Relaxed crystal structures

Na2Ga2Se3 (C2/m), relaxed in r2SCAN:
{"group": "C2/m", "cell": {"a": 6.869, "b": 11.898, "c": 8.6, "beta": 105.43}, "sites": [["Na", "2a", 0, 0, 0], ["Na", "2d", 0, 0.5, 0.5], ["Na", "4g", 0, 0.3366, 0], ["Ga", "8j", 0.048, 0.167, 0.6453], ["Se", "4i", 0.2464, 0, 0.7622], ["Se", "8j", 0.2423, 0.1704, 0.2373]]}

NaTl3Se4 (I422), relaxed in r2SCAN:
{"group": "I422", "cell": {"a": 7.962, "c": 7.046}, "sites": [["Na", "2a", 0, 0, 0], ["Tl", "2b", 0, 0, 0.5], ["Tl", "4c", 0, 0.5, 0], ["Se", "8j", 0.1817, 0.6817, 0.25]]}

NaAu3Se2 (P-3m1), relaxed in r2SCAN:
{"group": "P-3m1", "cell": {"a": 5.825, "c": 5.479}, "sites": [["Na", "1b", 0, 0, 0.5], ["Au", "3e", 0.5, 0, 0], ["Se", "2d", "1/3", "2/3", 0.3347]]}

NaIn3Se4 (I422), relaxed in r2SCAN:
{"group": "I422", "cell": {"a": 7.931, "c": 6.867}, "sites": [["Na", "2a", 0, 0, 0], ["In", "2b", 0, 0, 0.5], ["In", "4c", 0, 0.5, 0], ["Se", "8j", 0.1767, 0.6767, 0.25]]}

NaTl2InSe4 (I422), relaxed in r2SCAN:
{"group": "I422", "cell": {"a": 7.879, "c": 7.036}, "sites": [["Na", "2a", 0, 0, 0], ["In", "2b", 0, 0, 0.5], ["Tl", "4c", 0, 0.5, 0], ["Se", "8j", 0.1845, 0.6845, 0.25]]}

NaTl3Se4 (P4/nbm), relaxed in r2SCAN:
{"group": "P4/nbm", "origin": 1, "cell": {"a": 7.966, "c": 7.05}, "sites": [["Na", "2a", 0, 0, 0], ["Tl", "2b", 0, 0, 0.5], ["Tl", "2c", 0, 0.5, 0], ["Tl", "2d", 0, 0.5, 0.5], ["Se", "8m", 0.1815, 0.6815, 0.2456]]}
